Relaxed surfaces of CoCu2Al7 (P4/mnc)

Miller indices refer to the conventional cell with roughly a = 6.2 Å, c = 14.6 Å. A slab's termination, or an adsorbate's site, needn't be the most stable one. Unless it was free, the lattice is the bulk crystal's, which may come from another functional.

A (101) slab with Cl added as an adsorbate (56 Al, 1 Cl, 8 Co and 16 Cu atoms), relaxed in RPBE with the first 56 atoms held:
81
Lattice="6.3516 0 0 0 16.1976 0 0 0 24.7562" pbc="T T F"
Cu 4.867 7.82 5.909
Cu 4.661 15.918 5.909
Al 6.295 1.706 6.242
Al 2.053 3.432 6.167
Al 0.436 6.218 6.173
Al 3.233 9.805 6.242
Al 1.122 11.531 6.167
Al 2.74 14.317 6.173
Al 2.601 0.827 6.841
Al 4.287 5.436 6.766
Cu 2.61 7.353 6.849
Al 0.575 8.926 6.841
Al 5.24 13.535 6.766
Cu 0.566 15.452 6.849
Co 6.337 4.046 7.145
Co 3.19 12.145 7.145
Al 4.282 2.912 7.73
Al 5.246 11.01 7.73
Al 1.879 5.24 8.171
Al 1.297 13.338 8.171
Al 5.005 0.25 8.331
Al 4.523 8.349 8.331
Al 0.971 2.573 8.854
Al 2.205 10.672 8.854
Al 1.84 8.001 9.206
Al 1.336 16.1 9.206
Al 5.753 4.865 9.281
Al 3.774 12.963 9.281
Co 3.173 1.504 9.396
Co 0.002 9.602 9.396
Cu 3.701 6.278 9.532
Cu 5.826 14.377 9.532
Al 3.197 3.781 10.369
Al 6.33 11.88 10.369
Al 5.309 1.776 10.613
Cu 1.433 5.847 10.63
Al 5.81 7.501 10.583
Al 4.218 9.875 10.613
Cu 1.743 13.946 10.63
Al 3.717 15.6 10.583
Al 2.134 1.342 11.643
Cu 4.919 5.369 11.626
Al 1.042 9.44 11.643
Cu 4.608 13.468 11.626
Al 0.541 3.715 11.673
Al 2.634 11.814 11.673
Al 3.155 7.435 11.887
Al 0.021 15.534 11.887
Cu 2.651 4.938 12.724
Cu 0.525 13.037 12.724
Co 6.349 1.614 12.86
Co 3.178 9.713 12.86
Al 0.598 6.352 12.975
Al 2.578 14.451 12.975
Al 4.512 3.215 13.05
Al 5.016 11.314 13.05
Al 4.143 0.542 13.401
Al 5.381 8.637 13.398
Al 1.825 2.839 13.922
Al 1.349 10.962 13.919
Al 4.467 5.978 14.084
Al 5.114 14.17 14.145
Al 2.07 8.302 14.535
Al 1.015 0.155 14.565
Co 0.012 7.157 15.112
Co 3.161 15.269 15.114
Al 5.767 2.231 15.412
Cu 3.731 3.842 15.396
Al 3.763 10.384 15.403
Cu 5.805 11.963 15.383
Al 2.058 5.769 15.493
Al 1.153 13.848 15.504
Al 3.087 1.377 16.007
Al 0.056 9.501 16.013
Al 3.627 13.085 16.048
Al 5.908 4.969 16.062
Al 4.299 7.785 16.087
Cu 1.476 3.38 16.339
Cu 1.702 11.47 16.34
Al 5.183 15.859 16.348
Cl 5.779 15.312 18.376

A (101) slab with Cl added as an adsorbate (56 Al, 1 Cl, 8 Co and 16 Cu atoms), relaxed in RPBE with the first 56 atoms held:
81
Lattice="6.3516 0 0 0 16.1976 0 0 0 24.7562" pbc="T T F"
Cu 4.867 7.82 5.909
Cu 4.661 15.918 5.909
Al 6.295 1.706 6.242
Al 2.053 3.432 6.167
Al 0.436 6.218 6.173
Al 3.233 9.805 6.242
Al 1.122 11.531 6.167
Al 2.74 14.317 6.173
Al 2.601 0.827 6.841
Al 4.287 5.436 6.766
Cu 2.61 7.353 6.849
Al 0.575 8.926 6.841
Al 5.24 13.535 6.766
Cu 0.566 15.452 6.849
Co 6.337 4.046 7.145
Co 3.19 12.145 7.145
Al 4.282 2.912 7.73
Al 5.246 11.01 7.73
Al 1.879 5.24 8.171
Al 1.297 13.338 8.171
Al 5.005 0.25 8.331
Al 4.523 8.349 8.331
Al 0.971 2.573 8.854
Al 2.205 10.672 8.854
Al 1.84 8.001 9.206
Al 1.336 16.1 9.206
Al 5.753 4.865 9.281
Al 3.774 12.963 9.281
Co 3.173 1.504 9.396
Co 0.002 9.602 9.396
Cu 3.701 6.278 9.532
Cu 5.826 14.377 9.532
Al 3.197 3.781 10.369
Al 6.33 11.88 10.369
Al 5.309 1.776 10.613
Cu 1.433 5.847 10.63
Al 5.81 7.501 10.583
Al 4.218 9.875 10.613
Cu 1.743 13.946 10.63
Al 3.717 15.6 10.583
Al 2.134 1.342 11.643
Cu 4.919 5.369 11.626
Al 1.042 9.44 11.643
Cu 4.608 13.468 11.626
Al 0.541 3.715 11.673
Al 2.634 11.814 11.673
Al 3.155 7.435 11.887
Al 0.021 15.534 11.887
Cu 2.651 4.938 12.724
Cu 0.525 13.037 12.724
Co 6.349 1.614 12.86
Co 3.178 9.713 12.86
Al 0.598 6.352 12.975
Al 2.578 14.451 12.975
Al 4.512 3.215 13.05
Al 5.016 11.314 13.05
Al 4.123 0.556 13.411
Al 5.378 8.637 13.39
Al 1.83 2.835 13.922
Al 1.355 10.972 13.911
Al 4.466 5.983 14.082
Al 5.15 14.196 14.159
Al 1.02 0.117 14.507
Al 2.064 8.312 14.533
Co 0.007 7.168 15.109
Co 3.139 15.286 15.131
Al 5.791 2.25 15.404
Cu 3.735 3.845 15.393
Al 3.758 10.391 15.391
Cu 5.82 12.017 15.36
Al 2.06 5.78 15.492
Al 3.546 13.07 15.913
Al 1.052 14.015 15.933
Al 3.048 1.383 16.041
Al 0.036 9.526 15.987
Al 5.908 4.981 16.064
Al 4.293 7.793 16.084
Cu 1.484 3.402 16.345
Cu 1.676 11.486 16.327
Al 5.17 15.931 16.253
Cl 6.285 15.003 18.043

A (101) slab with Cl added as an adsorbate (56 Al, 1 Cl, 8 Co and 16 Cu atoms), relaxed in RPBE with the first 56 atoms held:
81
Lattice="6.3516 0 0 0 16.1976 0 0 0 24.7562" pbc="T T F"
Cu 4.867 7.82 5.909
Cu 4.661 15.918 5.909
Al 6.295 1.706 6.242
Al 2.053 3.432 6.167
Al 0.436 6.218 6.173
Al 3.233 9.805 6.242
Al 1.122 11.531 6.167
Al 2.74 14.317 6.173
Al 2.601 0.827 6.841
Al 4.287 5.436 6.766
Cu 2.61 7.353 6.849
Al 0.575 8.926 6.841
Al 5.24 13.535 6.766
Cu 0.566 15.452 6.849
Co 6.337 4.046 7.145
Co 3.19 12.145 7.145
Al 4.282 2.912 7.73
Al 5.246 11.01 7.73
Al 1.879 5.24 8.171
Al 1.297 13.338 8.171
Al 5.005 0.25 8.331
Al 4.523 8.349 8.331
Al 0.971 2.573 8.854
Al 2.205 10.672 8.854
Al 1.84 8.001 9.206
Al 1.336 16.1 9.206
Al 5.753 4.865 9.281
Al 3.774 12.963 9.281
Co 3.173 1.504 9.396
Co 0.002 9.602 9.396
Cu 3.701 6.278 9.532
Cu 5.826 14.377 9.532
Al 3.197 3.781 10.369
Al 6.33 11.88 10.369
Al 5.309 1.776 10.613
Cu 1.433 5.847 10.63
Al 5.81 7.501 10.583
Al 4.218 9.875 10.613
Cu 1.743 13.946 10.63
Al 3.717 15.6 10.583
Al 2.134 1.342 11.643
Cu 4.919 5.369 11.626
Al 1.042 9.44 11.643
Cu 4.608 13.468 11.626
Al 0.541 3.715 11.673
Al 2.634 11.814 11.673
Al 3.155 7.435 11.887
Al 0.021 15.534 11.887
Cu 2.651 4.938 12.724
Cu 0.525 13.037 12.724
Co 6.349 1.614 12.86
Co 3.178 9.713 12.86
Al 0.598 6.352 12.975
Al 2.578 14.451 12.975
Al 4.512 3.215 13.05
Al 5.016 11.314 13.05
Al 4.172 0.514 13.363
Al 5.388 8.644 13.394
Al 1.343 10.966 13.923
Al 1.794 2.889 13.994
Al 4.476 5.982 14.072
Al 5.05 14.056 14.076
Al 1.151 0.23 14.511
Al 2.061 8.316 14.533
Co 0.008 7.168 15.115
Co 3.185 15.273 15.102
Cu 3.706 3.879 15.342
Al 5.738 2.314 15.386
Al 3.746 10.403 15.409
Cu 5.788 11.966 15.41
Al 2.047 5.783 15.493
Al 1.121 13.891 15.477
Al 0.055 9.515 16.017
Al 5.275 15.88 16.04
Al 3.149 1.38 16.093
Al 5.871 5.016 16.112
Al 4.289 7.802 16.067
Al 3.619 13.115 16.1
Cu 1.691 11.508 16.344
Cu 1.438 3.456 16.436
Cl 2.355 1.935 18.163

A (101) slab with OH added as an adsorbate (56 Al, 8 Co, 16 Cu, 1 H and 1 O atoms), relaxed in RPBE with the first 56 atoms held:
82
Lattice="6.3516 0 0 0 16.1976 0 0 0 24.7562" pbc="T T F"
Cu 4.867 7.82 5.909
Cu 4.661 15.918 5.909
Al 6.295 1.706 6.242
Al 2.053 3.432 6.167
Al 0.436 6.218 6.173
Al 3.233 9.805 6.242
Al 1.122 11.531 6.167
Al 2.74 14.317 6.173
Al 2.601 0.827 6.841
Al 4.287 5.436 6.766
Cu 2.61 7.353 6.849
Al 0.575 8.926 6.841
Al 5.24 13.535 6.766
Cu 0.566 15.452 6.849
Co 6.337 4.046 7.145
Co 3.19 12.145 7.145
Al 4.282 2.912 7.73
Al 5.246 11.01 7.73
Al 1.879 5.24 8.171
Al 1.297 13.338 8.171
Al 5.005 0.25 8.331
Al 4.523 8.349 8.331
Al 0.971 2.573 8.854
Al 2.205 10.672 8.854
Al 1.84 8.001 9.206
Al 1.336 16.1 9.206
Al 5.753 4.865 9.281
Al 3.774 12.963 9.281
Co 3.173 1.504 9.396
Co 0.002 9.602 9.396
Cu 3.701 6.278 9.532
Cu 5.826 14.377 9.532
Al 3.197 3.781 10.369
Al 6.33 11.88 10.369
Al 5.309 1.776 10.613
Cu 1.433 5.847 10.63
Al 5.81 7.501 10.583
Al 4.218 9.875 10.613
Cu 1.743 13.946 10.63
Al 3.717 15.6 10.583
Al 2.134 1.342 11.643
Cu 4.919 5.369 11.626
Al 1.042 9.44 11.643
Cu 4.608 13.468 11.626
Al 0.541 3.715 11.673
Al 2.634 11.814 11.673
Al 3.155 7.435 11.887
Al 0.021 15.534 11.887
Cu 2.651 4.938 12.724
Cu 0.525 13.037 12.724
Co 6.349 1.614 12.86
Co 3.178 9.713 12.86
Al 0.598 6.352 12.975
Al 2.578 14.451 12.975
Al 4.512 3.215 13.05
Al 5.016 11.314 13.05
Al 4.118 0.561 13.422
Al 5.374 8.635 13.39
Al 1.835 2.83 13.924
Al 1.354 10.978 13.917
Al 4.467 5.978 14.083
Al 5.147 14.197 14.145
Al 1.024 0.105 14.48
Al 2.054 8.312 14.524
Co 0.004 7.168 15.109
Co 3.134 15.29 15.143
Al 5.802 2.237 15.407
Cu 3.744 3.837 15.401
Al 3.734 10.386 15.393
Cu 5.797 12.025 15.371
Al 2.063 5.778 15.49
Al 3.487 13.058 15.85
Al 0.024 9.53 15.984
Al 1.004 14.065 16.036
Al 3.052 1.375 16.058
Al 5.916 4.976 16.059
Al 4.286 7.79 16.081
Al 5.188 15.911 16.245
Cu 1.493 3.398 16.348
Cu 1.639 11.506 16.336
O 6.324 14.979 17.453
H 5.928 14.392 18.12

A (101) slab with OH added as an adsorbate (56 Al, 8 Co, 16 Cu, 1 H and 1 O atoms), relaxed in RPBE with the first 56 atoms held:
82
Lattice="6.3516 0 0 0 16.1976 0 0 0 24.7562" pbc="T T F"
Cu 4.867 7.82 5.909
Cu 4.661 15.918 5.909
Al 6.295 1.706 6.242
Al 2.053 3.432 6.167
Al 0.436 6.218 6.173
Al 3.233 9.805 6.242
Al 1.122 11.531 6.167
Al 2.74 14.317 6.173
Al 2.601 0.827 6.841
Al 4.287 5.436 6.766
Cu 2.61 7.353 6.849
Al 0.575 8.926 6.841
Al 5.24 13.535 6.766
Cu 0.566 15.452 6.849
Co 6.337 4.046 7.145
Co 3.19 12.145 7.145
Al 4.282 2.912 7.73
Al 5.246 11.01 7.73
Al 1.879 5.24 8.171
Al 1.297 13.338 8.171
Al 5.005 0.25 8.331
Al 4.523 8.349 8.331
Al 0.971 2.573 8.854
Al 2.205 10.672 8.854
Al 1.84 8.001 9.206
Al 1.336 16.1 9.206
Al 5.753 4.865 9.281
Al 3.774 12.963 9.281
Co 3.173 1.504 9.396
Co 0.002 9.602 9.396
Cu 3.701 6.278 9.532
Cu 5.826 14.377 9.532
Al 3.197 3.781 10.369
Al 6.33 11.88 10.369
Al 5.309 1.776 10.613
Cu 1.433 5.847 10.63
Al 5.81 7.501 10.583
Al 4.218 9.875 10.613
Cu 1.743 13.946 10.63
Al 3.717 15.6 10.583
Al 2.134 1.342 11.643
Cu 4.919 5.369 11.626
Al 1.042 9.44 11.643
Cu 4.608 13.468 11.626
Al 0.541 3.715 11.673
Al 2.634 11.814 11.673
Al 3.155 7.435 11.887
Al 0.021 15.534 11.887
Cu 2.651 4.938 12.724
Cu 0.525 13.037 12.724
Co 6.349 1.614 12.86
Co 3.178 9.713 12.86
Al 0.598 6.352 12.975
Al 2.578 14.451 12.975
Al 4.512 3.215 13.05
Al 5.016 11.314 13.05
Al 4.167 0.518 13.369
Al 5.39 8.646 13.394
Al 1.341 10.964 13.924
Al 1.799 2.885 13.988
Al 4.476 5.984 14.071
Al 5.048 14.053 14.076
Al 1.159 0.224 14.492
Al 2.061 8.316 14.534
Co 0.008 7.167 15.117
Co 3.184 15.273 15.105
Cu 3.701 3.883 15.333
Al 5.729 2.319 15.392
Al 3.745 10.404 15.408
Cu 5.786 11.965 15.414
Al 2.044 5.78 15.493
Al 1.119 13.892 15.475
Al 0.057 9.515 16.022
Al 5.279 15.874 16.038
Al 3.148 1.378 16.113
Al 5.867 5.016 16.113
Al 4.288 7.805 16.066
Al 3.618 13.114 16.101
Cu 1.69 11.508 16.346
Cu 1.427 3.462 16.438
O 2.411 1.95 17.679
H 1.797 1.344 18.125

A (101) slab (56 Al, 8 Co and 16 Cu atoms), relaxed in RPBE with the first 56 atoms held:
80
Lattice="6.3516 0 0 0 16.1976 0 0 0 24.7562" pbc="T T F"
Cu 4.867 7.82 5.909
Cu 4.661 15.918 5.909
Al 6.295 1.706 6.242
Al 2.053 3.432 6.167
Al 0.436 6.218 6.173
Al 3.233 9.805 6.242
Al 1.122 11.531 6.167
Al 2.74 14.317 6.173
Al 2.601 0.827 6.841
Al 4.287 5.436 6.766
Cu 2.61 7.353 6.849
Al 0.575 8.926 6.841
Al 5.24 13.535 6.766
Cu 0.566 15.452 6.849
Co 6.337 4.046 7.145
Co 3.19 12.145 7.145
Al 4.282 2.912 7.73
Al 5.246 11.01 7.73
Al 1.879 5.24 8.171
Al 1.297 13.338 8.171
Al 5.005 0.25 8.331
Al 4.523 8.349 8.331
Al 0.971 2.573 8.854
Al 2.205 10.672 8.854
Al 1.84 8.001 9.206
Al 1.336 16.1 9.206
Al 5.753 4.865 9.281
Al 3.774 12.963 9.281
Co 3.173 1.504 9.396
Co 0.002 9.602 9.396
Cu 3.701 6.278 9.532
Cu 5.826 14.377 9.532
Al 3.197 3.781 10.369
Al 6.33 11.88 10.369
Al 5.309 1.776 10.613
Cu 1.433 5.847 10.63
Al 5.81 7.501 10.583
Al 4.218 9.875 10.613
Cu 1.743 13.946 10.63
Al 3.717 15.6 10.583
Al 2.134 1.342 11.643
Cu 4.919 5.369 11.626
Al 1.042 9.44 11.643
Cu 4.608 13.468 11.626
Al 0.541 3.715 11.673
Al 2.634 11.814 11.673
Al 3.155 7.435 11.887
Al 0.021 15.534 11.887
Cu 2.651 4.938 12.724
Cu 0.525 13.037 12.724
Co 6.349 1.614 12.86
Co 3.178 9.713 12.86
Al 0.598 6.352 12.975
Al 2.578 14.451 12.975
Al 4.512 3.215 13.05
Al 5.016 11.314 13.05
Al 4.14 0.542 13.4
Al 5.381 8.64 13.4
Al 1.834 2.863 13.927
Al 1.34 10.961 13.926
Al 4.476 5.973 14.085
Al 5.053 14.069 14.088
Al 1.11 0.202 14.531
Al 2.064 8.308 14.526
Co 0.014 7.168 15.112
Co 3.164 15.261 15.113
Al 5.782 2.294 15.41
Cu 3.745 3.861 15.411
Al 3.746 10.385 15.4
Cu 5.779 11.949 15.423
Al 2.064 5.778 15.488
Al 1.109 13.866 15.487
Al 3.118 1.41 16.022
Al 0.062 9.504 16.03
Al 5.916 4.997 16.085
Al 4.297 7.789 16.084
Al 3.612 13.09 16.085
Al 5.233 15.893 16.08
Cu 1.49 3.396 16.351
Cu 1.69 11.491 16.352
